Relaxed structures: R-3c CaCO3(10-14) on P3221 SiO2(10-10)

2 cells of CaCO3(10-14) on 3 of SiO2(10-10), with [1-210] along [1-210]; the film is strained by +0.4% and −2.6% in the plane and +1.7% along its normal. The learned potential PET-MAD placed the film on the substrate, for up to three pairs of terminations. DFT then relaxed up to 6 Å on each side of the interface, with the rest of the substrate held and the rest of the film rigid, and the same atoms of each slab alone.

The interface (24 C, 24 Ca, 162 O and 45 Si atoms), relaxed in r2SCAN+rVV10:
255
Lattice="4.874 0 0 0 16.1483 0 0 0 53.76" pbc="T T F"
O 4.473 4.505 7.352
O 4.473 9.888 7.352
O 4.473 15.271 7.352
Si 4.843 3.753 8.603
Si 4.843 9.136 8.603
Si 4.843 14.519 8.603
O 4.135 2.419 9.145
O 4.135 7.802 9.145
O 4.135 13.184 9.145
O 1.075 4.196 9.699
O 1.075 9.578 9.699
O 1.075 14.961 9.699
O 2.128 1.178 10.289
O 2.128 6.56 10.289
O 2.128 11.943 10.289
Si 3.595 1.794 10.534
Si 3.595 7.177 10.534
Si 3.595 12.559 10.534
Si 1.16 5.38 10.81
Si 1.16 10.763 10.81
Si 1.16 16.146 10.81
O 4.555 0.599 11.041
O 4.555 5.982 11.041
O 4.555 11.364 11.041
O 3.562 2.972 11.637
O 3.562 8.355 11.637
O 3.562 13.738 11.637
O 1.696 4.76 12.194
O 1.696 10.143 12.194
O 1.696 15.526 12.194
Si 2.619 3.579 12.797
Si 2.619 8.961 12.797
Si 2.619 14.344 12.797
O 1.676 2.396 13.361
O 1.676 7.778 13.361
O 1.676 13.161 13.361
O 3.544 4.193 13.962
O 3.544 9.575 13.962
O 3.544 14.958 13.962
O 4.529 1.19 14.53
O 4.529 6.573 14.53
O 4.529 11.956 14.53
Si 1.132 1.794 14.756
Si 1.132 7.177 14.756
Si 1.132 12.56 14.756
Si 3.569 0 15.056
Si 3.569 5.383 15.056
Si 3.569 10.765 15.056
O 2.092 0.604 15.282
O 2.092 5.987 15.282
O 2.092 11.37 15.282
O 1.107 2.984 15.85
O 1.107 8.367 15.85
O 1.107 13.75 15.85
O 4.112 4.779 16.448
O 4.112 10.161 16.448
O 4.112 15.544 16.448
Si 0.173 3.588 17.017
Si 0.173 8.971 17.017
Si 0.173 14.354 17.017
O 4.112 2.398 17.585
O 4.112 7.781 17.585
O 4.112 13.164 17.585
O 1.107 4.193 18.183
O 1.107 9.575 18.183
O 1.107 14.958 18.183
O 2.092 1.19 18.751
O 2.092 6.573 18.751
O 2.092 11.956 18.751
Si 3.569 1.794 18.977
Si 3.569 7.177 18.977
Si 3.569 12.56 18.977
Si 1.132 0 19.277
Si 1.132 5.383 19.277
Si 1.132 10.765 19.277
O 4.529 0.604 19.503
O 4.529 5.987 19.503
O 4.529 11.37 19.503
O 3.544 2.984 20.071
O 3.544 8.367 20.071
O 3.544 13.75 20.071
O 1.675 4.779 20.669
O 1.675 10.161 20.669
O 1.675 15.544 20.669
Si 2.61 3.588 21.238
Si 2.61 8.971 21.238
Si 2.61 14.354 21.238
O 1.675 2.398 21.806
O 1.675 7.781 21.806
O 1.675 13.164 21.806
O 3.544 4.193 22.404
O 3.544 9.575 22.404
O 3.544 14.958 22.404
O 4.529 1.19 22.972
O 4.529 6.573 22.972
O 4.529 11.956 22.972
Si 1.132 1.794 23.198
Si 1.132 7.177 23.198
Si 1.132 12.56 23.198
Si 3.565 0.001 23.493
Si 3.573 5.384 23.497
Si 3.573 10.768 23.497
O 2.089 0.602 23.711
O 2.09 5.975 23.718
O 2.095 11.369 23.721
O 1.087 2.947 24.35
O 1.114 8.378 24.275
O 1.072 13.739 24.305
O 4.134 4.78 24.889
O 4.145 10.181 24.889
O 4.081 15.543 24.888
Si 0.113 8.911 25.418
Si 0.115 3.545 25.491
Si 0.098 14.319 25.458
O 3.967 7.707 25.775
O 3.987 2.402 26.026
O 4.016 13.144 26
O 1.013 14.95 26.631
O 1.02 9.35 26.692
O 0.974 4.119 26.768
O 1.802 6.596 26.824
O 2.026 11.791 27.03
O 1.985 1.208 27.216
Si 3.271 7.242 27.16
Si 3.473 12.48 27.385
Si 3.446 1.893 27.468
Si 0.852 5.529 27.528
Si 1.043 10.673 27.597
Si 0.996 0.024 27.668
O 4.171 5.936 27.703
O 4.423 11.19 27.738
O 4.394 0.615 27.963
O 3.202 8.356 28.246
O 3.437 13.433 28.624
O 3.499 2.931 28.666
O 1.618 15.516 29.056
O 1.37 5.422 29.16
O 1.526 10.324 29.213
C 1.31 6.539 30.024
Ca 3.693 4.74 30.069
O 0.24 7.15 30.115
Ca 3.552 8.98 30.205
O 1.333 1.591 30.278
C 1.076 11.01 30.3
C 1.168 15.28 30.268
Ca 3.709 1.266 30.414
O 4.725 11.029 30.548
O 4.817 15.306 30.556
O 2.353 6.735 30.692
Ca 3.571 13.278 30.727
C 1.259 2.702 30.874
O 1.966 11.506 31.046
O 2.056 15.018 31.136
O 0.111 3.185 31.189
O 2.323 3.323 31.259
O 4.853 5.559 32.529
O 3.148 9.025 32.545
O 3.322 0.904 32.732
O 4.804 13.124 32.737
O 0.34 9.565 33.176
Ca 1.52 7.538 33.349
C 3.943 9.705 33.294
Ca 1.394 3.73 33.391
O 2.785 5.596 33.397
C 4.01 5.966 33.397
Ca 1.481 11.614 33.445
O 2.752 13.599 33.442
Ca 1.534 15.711 33.377
C 3.983 1.699 33.493
C 4.022 13.785 33.514
O 0.39 1.599 33.566
O 3.468 10.555 34.139
O 3.389 2.625 34.164
O 4.411 6.819 34.286
O 4.506 14.674 34.295
O 2.094 0.022 35.633
O 0.767 4.053 35.632
O 2.094 8.096 35.633
O 0.767 12.127 35.632
O 0.153 0.741 36.472
C 1.441 0.75 36.472
Ca 3.865 2.762 36.477
C 1.412 4.773 36.48
O 2.702 4.779 36.475
Ca 3.866 6.795 36.475
O 0.153 8.816 36.472
C 1.441 8.824 36.472
Ca 3.865 10.836 36.477
C 1.412 12.847 36.48
O 2.702 12.853 36.475
Ca 3.866 14.869 36.475
O 2.083 1.475 37.315
O 0.764 5.5 37.322
O 2.083 9.549 37.315
O 0.764 13.574 37.322
O 4.531 3.149 38.699
O 3.204 7.18 38.697
O 4.531 11.223 38.699
O 3.204 15.254 38.697
Ca 1.429 1.848 39.54
O 2.59 3.869 39.537
C 3.878 3.877 39.537
Ca 1.428 5.889 39.543
O 0.265 7.906 39.54
C 3.849 7.9 39.545
Ca 1.429 9.923 39.54
O 2.59 11.943 39.537
C 3.878 11.951 39.537
Ca 1.428 13.964 39.543
O 0.265 15.98 39.54
C 3.849 15.974 39.545
O 3.201 0.553 40.387
O 4.52 4.602 40.38
O 3.201 8.627 40.387
O 4.52 12.676 40.38
O 0.787 2.101 41.803
O 2.071 6.138 41.805
O 0.787 10.175 41.803
O 2.071 14.212 41.805
Ca 3.877 0.84 42.614
C 1.447 2.872 42.585
O 2.728 2.852 42.574
Ca 3.854 4.877 42.616
O 0.131 6.888 42.578
C 1.412 6.909 42.59
Ca 3.877 8.914 42.614
C 1.447 10.946 42.585
O 2.728 10.926 42.574
Ca 3.854 12.951 42.616
O 0.131 14.962 42.578
C 1.412 14.983 42.59
O 0.831 3.675 43.379
O 2.031 7.707 43.386
O 0.831 11.749 43.379
O 2.031 15.781 43.386
O 4.381 1.06 44.876
O 3.376 5.08 44.893
O 4.381 9.134 44.876
O 3.376 13.154 44.893
Ca 1.467 0.017 45.596
Ca 1.396 4.048 45.589
Ca 1.467 8.091 45.596
Ca 1.396 12.122 45.589
C 3.883 1.954 45.683
O 2.594 2.057 45.748
C 3.868 5.99 45.686
C 3.883 10.028 45.683
O 2.594 10.131 45.748
C 3.868 14.064 45.686
O 0.282 6.092 45.759
O 0.282 14.166 45.759
O 4.64 2.676 46.389
O 3.109 6.728 46.372
O 4.64 10.75 46.389
O 3.109 14.802 46.372

The strained slab of R-3c CaCO3(10-14) alone (24 C, 24 Ca and 72 O atoms), relaxed in r2SCAN+rVV10:
120
Lattice="4.874 0 0 0 16.1483 0 0 0 30.24" pbc="T T F"
O 2.215 1.918 6.765
O 0.606 5.976 6.757
O 2.214 9.992 6.764
O 0.606 14.049 6.757
O 0.144 2.503 7.363
C 1.428 2.632 7.447
O 2.681 6.539 7.365
C 1.397 6.675 7.45
O 0.144 10.577 7.363
C 1.429 10.707 7.447
O 2.68 14.613 7.365
C 1.397 14.749 7.45
Ca 3.822 0.506 7.533
Ca 3.888 4.549 7.534
Ca 3.822 8.581 7.533
Ca 3.887 12.623 7.533
O 1.894 3.554 8.245
O 1.893 11.629 8.245
O 0.936 7.588 8.259
O 0.937 15.662 8.259
O 3.265 0.919 9.745
O 4.446 4.951 9.746
O 3.264 8.993 9.744
O 4.446 13.024 9.746
C 3.877 1.724 10.542
Ca 1.433 3.762 10.512
C 3.836 5.758 10.542
Ca 1.408 7.801 10.518
C 3.876 9.798 10.542
Ca 1.433 11.836 10.512
C 3.836 13.832 10.542
Ca 1.408 15.876 10.518
O 0.284 1.752 10.555
O 2.555 5.788 10.556
O 0.284 9.826 10.556
O 2.555 13.863 10.556
O 3.211 2.493 11.324
O 4.505 6.528 11.323
O 3.21 10.568 11.325
O 4.505 14.602 11.323
O 2.087 0.009 12.741
O 0.76 4.04 12.739
O 2.087 8.083 12.741
O 0.76 12.114 12.739
O 0.146 0.729 13.579
C 1.434 0.737 13.579
Ca 3.858 2.749 13.585
C 1.405 4.76 13.587
O 2.695 4.766 13.582
Ca 3.859 6.782 13.582
O 0.146 8.803 13.579
C 1.434 8.811 13.579
Ca 3.858 10.823 13.585
C 1.405 12.834 13.587
O 2.695 12.84 13.582
Ca 3.859 14.857 13.582
O 2.076 1.462 14.423
O 0.757 5.487 14.429
O 2.076 9.536 14.423
O 0.757 13.561 14.429
O 4.524 3.136 15.806
O 3.197 7.167 15.805
O 4.524 11.21 15.806
O 3.197 15.242 15.805
Ca 1.422 1.836 16.648
O 2.583 3.856 16.644
C 3.871 3.864 16.645
O 0.258 7.893 16.647
Ca 1.422 9.91 16.648
O 2.583 11.93 16.644
C 3.871 11.938 16.645
O 0.258 15.967 16.647
Ca 1.421 5.877 16.65
C 3.842 7.888 16.652
Ca 1.421 13.951 16.65
C 3.842 15.962 16.652
O 3.194 0.54 17.494
O 4.513 4.589 17.488
O 3.194 8.614 17.494
O 4.513 12.664 17.488
O 0.78 2.088 18.91
O 2.064 6.126 18.912
O 0.78 10.162 18.91
O 2.064 14.2 18.912
Ca 3.87 0.827 19.721
O 2.721 2.839 19.681
C 1.44 2.859 19.692
Ca 3.847 4.864 19.724
O 0.124 6.875 19.686
C 1.405 6.896 19.697
Ca 3.87 8.901 19.721
C 1.44 10.933 19.692
O 2.721 10.913 19.681
Ca 3.847 12.938 19.724
O 0.124 14.949 19.686
C 1.405 14.97 19.697
O 0.824 3.662 20.487
O 2.024 7.694 20.493
O 0.824 11.736 20.487
O 2.024 15.768 20.493
O 4.374 1.047 21.983
O 3.369 5.067 22
O 4.374 9.121 21.983
O 3.369 13.141 22
Ca 1.46 0.005 22.703
Ca 1.389 4.035 22.697
Ca 1.46 8.079 22.703
Ca 1.389 12.109 22.697
C 3.876 1.941 22.79
C 3.861 5.977 22.793
C 3.876 10.016 22.79
C 3.861 14.051 22.793
O 2.587 2.044 22.856
O 0.275 6.079 22.866
O 2.587 10.118 22.856
O 0.275 14.153 22.866
O 4.633 2.663 23.497
O 3.102 6.715 23.479
O 4.633 10.737 23.497
O 3.102 14.789 23.479

The interface (24 C, 24 Ca, 162 O and 45 Si atoms), relaxed in r2SCAN+rVV10:
255
Lattice="4.874 0 0 0 16.1483 0 0 0 51.2" pbc="T T F"
O 0.984 3.946 6.544
O 0.984 9.328 6.544
O 0.984 14.711 6.544
O 2.753 0.761 6.782
O 2.753 6.143 6.782
O 2.753 11.526 6.782
Si 1.468 5.165 7.333
Si 1.468 10.547 7.333
Si 1.468 15.93 7.333
O 0.406 1.032 7.64
Si 3.839 1.584 7.551
O 0.406 6.415 7.64
Si 3.839 6.967 7.551
O 0.406 11.797 7.64
Si 3.839 12.35 7.551
O 3.558 2.802 8.495
O 3.558 8.185 8.495
O 3.558 13.568 8.495
O 1.97 4.863 8.898
O 1.97 10.246 8.898
O 1.97 15.629 8.898
Si 2.636 3.586 9.593
Si 2.636 8.969 9.593
Si 2.636 14.352 9.593
O 1.626 2.469 10.168
O 1.626 7.852 10.168
O 1.626 13.235 10.168
O 3.572 4.16 10.779
O 3.572 9.543 10.779
O 3.572 14.926 10.779
O 4.532 1.18 11.302
O 4.532 6.563 11.302
O 4.532 11.946 11.302
Si 1.129 1.802 11.547
Si 1.129 7.185 11.547
Si 1.129 12.568 11.547
Si 3.569 0 11.848
Si 3.569 5.383 11.848
Si 3.569 10.765 11.848
O 2.092 0.604 12.074
O 2.092 5.987 12.074
O 2.092 11.37 12.074
O 1.107 2.984 12.642
O 1.107 8.367 12.642
O 1.107 13.75 12.642
O 4.112 4.779 13.24
O 4.112 10.161 13.24
O 4.112 15.544 13.24
Si 0.173 3.588 13.809
Si 0.173 8.971 13.809
Si 0.173 14.354 13.809
O 4.112 2.398 14.377
O 4.112 7.781 14.377
O 4.112 13.164 14.377
O 1.107 4.193 14.975
O 1.107 9.575 14.975
O 1.107 14.958 14.975
O 2.092 1.19 15.543
O 2.092 6.573 15.543
O 2.092 11.956 15.543
Si 3.569 1.794 15.769
Si 3.569 7.177 15.769
Si 3.569 12.56 15.769
Si 1.132 0 16.069
Si 1.132 5.383 16.069
Si 1.132 10.765 16.069
O 4.529 0.604 16.295
O 4.529 5.987 16.295
O 4.529 11.37 16.295
O 3.544 2.984 16.863
O 3.544 8.367 16.863
O 3.544 13.75 16.863
O 1.675 4.779 17.461
O 1.675 10.161 17.461
O 1.675 15.544 17.461
Si 2.61 3.588 18.029
Si 2.61 8.971 18.029
Si 2.61 14.354 18.029
O 1.675 2.398 18.598
O 1.675 7.781 18.598
O 1.675 13.164 18.598
O 3.544 4.193 19.196
O 3.544 9.575 19.196
O 3.544 14.958 19.196
O 4.529 1.19 19.764
O 4.529 6.573 19.764
O 4.529 11.956 19.764
Si 1.132 1.794 19.99
Si 1.132 7.177 19.99
Si 1.132 12.56 19.99
Si 3.569 0 20.29
Si 3.569 5.383 20.29
Si 3.569 10.765 20.29
O 2.092 0.604 20.516
O 2.092 5.987 20.516
O 2.092 11.37 20.516
O 1.107 2.984 21.084
O 1.107 8.367 21.084
O 1.107 13.75 21.084
O 4.12 4.787 21.681
O 4.115 10.169 21.686
O 4.092 15.512 21.678
Si 0.14 3.56 22.238
Si 0.144 8.948 22.235
Si 0.148 14.321 22.256
O 4.08 7.696 22.643
O 4.03 2.386 22.737
O 4.096 13.138 22.878
O 1.081 14.914 23.423
O 1.024 4.092 23.473
O 0.989 9.511 23.497
O 1.978 1.202 23.788
O 2.043 6.461 23.771
Si 3.496 7.102 24.016
O 2.141 11.821 24.042
Si 3.456 1.767 24.107
Si 3.566 12.537 24.283
Si 1.048 0.046 24.42
Si 1.08 5.371 24.466
O 4.404 0.554 24.6
Si 1.114 10.704 24.588
O 4.476 5.989 24.66
O 4.571 11.411 24.864
O 3.344 8.374 24.998
O 3.373 2.909 25.259
O 3.442 13.724 25.383
O 1.67 15.681 25.811
O 1.683 4.829 25.869
O 1.603 10.064 26.02
Si 2.185 3.34 26.268
Si 2.361 8.615 26.25
Si 2.357 14.35 26.4
O 1.093 2.263 26.546
O 1.396 7.479 26.695
O 1.344 13.366 27.07
O 3.566 8.859 27.428
O 3.382 15.1 27.64
O 2.865 3.556 27.848
O 3.016 11.268 28.334
C 3.468 4.578 28.478
O 4.728 4.57 28.493
Ca 0.751 10.826 28.515
C 3.012 16.085 28.471
Ca 0.547 2.255 28.607
O 1.801 0.192 28.657
Ca 0.829 6.756 28.657
C 3.352 8.791 28.724
Ca 0.522 14.408 28.852
O 3.944 0.514 29.113
O 2.772 5.436 29.092
C 3.151 12.246 29.124
O 2.192 8.648 29.193
O 4.385 8.866 29.458
O 4.349 12.553 29.509
O 2.177 12.911 29.618
O 1.685 2.654 30.673
O 0.226 6.408 30.939
O 1.373 10.568 30.933
O 0.002 14.813 31.092
O 4.481 3.158 31.275
C 0.879 3.265 31.471
Ca 3.237 1.159 31.628
Ca 3.256 5.206 31.617
Ca 3.18 9.223 31.594
Ca 3.271 13.232 31.7
O 2.092 15.308 31.668
C 0.831 15.525 31.738
C 0.816 7.205 31.763
O 2.1 7.172 31.843
C 0.745 11.296 31.773
O 4.348 11.179 31.922
O 0.398 0.372 32.442
O 1.341 3.998 32.414
O 0.151 8.026 32.481
O 1.375 12.17 32.486
O 2.61 1.541 33.876
O 3.936 5.584 33.877
O 2.61 9.615 33.876
O 3.936 13.658 33.877
Ca 0.834 0.251 34.721
C 3.255 2.261 34.723
O 4.544 2.267 34.718
Ca 0.835 4.284 34.718
O 1.995 6.304 34.715
C 3.283 6.312 34.715
Ca 0.834 8.325 34.721
C 3.255 10.335 34.723
O 4.544 10.341 34.718
Ca 0.835 12.358 34.718
O 1.995 14.378 34.715
C 3.283 14.386 34.715
O 2.607 2.988 35.565
O 3.926 7.037 35.559
O 2.607 11.062 35.565
O 3.926 15.112 35.559
O 1.499 0.637 36.942
O 0.172 4.669 36.941
O 1.499 8.711 36.942
O 0.172 12.743 36.941
C 0.846 1.365 37.781
O 4.432 1.357 37.78
Ca 3.271 3.378 37.786
C 0.818 5.389 37.788
O 2.107 5.395 37.783
Ca 3.272 7.411 37.784
C 0.846 9.44 37.781
O 4.432 9.431 37.78
Ca 3.271 11.452 37.786
C 0.818 13.463 37.788
O 2.107 13.469 37.783
Ca 3.272 15.485 37.784
O 1.489 2.091 38.624
O 0.17 6.115 38.63
O 1.489 10.165 38.624
O 0.17 14.189 38.63
O 3.914 3.627 40.048
O 2.629 7.663 40.046
O 3.914 11.701 40.048
O 2.629 15.737 40.046
O 4.57 0.34 40.817
C 3.289 0.36 40.829
O 1.974 4.376 40.822
C 3.254 4.397 40.833
C 3.289 8.435 40.829
O 4.57 8.414 40.817
O 1.974 12.45 40.822
C 3.254 12.471 40.833
Ca 0.822 2.365 40.86
Ca 0.845 6.402 40.857
Ca 0.822 10.439 40.86
Ca 0.845 14.476 40.857
O 2.673 1.163 41.623
O 3.873 5.196 41.629
O 2.673 9.237 41.623
O 3.873 13.27 41.629
O 0.344 2.568 43.137
O 1.349 6.622 43.12
O 0.344 10.642 43.137
O 1.349 14.696 43.12
Ca 3.239 1.536 43.833
Ca 3.309 5.58 43.84
Ca 3.239 9.611 43.833
Ca 3.309 13.654 43.84
C 0.836 3.478 43.929
C 0.851 7.517 43.926
C 0.836 11.552 43.929
C 0.851 15.591 43.926
O 2.125 3.58 44.003
O 4.437 7.619 43.992
O 2.125 11.655 44.003
O 4.437 15.694 43.992
O 1.608 0.164 44.633
O 0.077 4.216 44.615
O 1.608 8.238 44.633
O 0.077 12.291 44.615
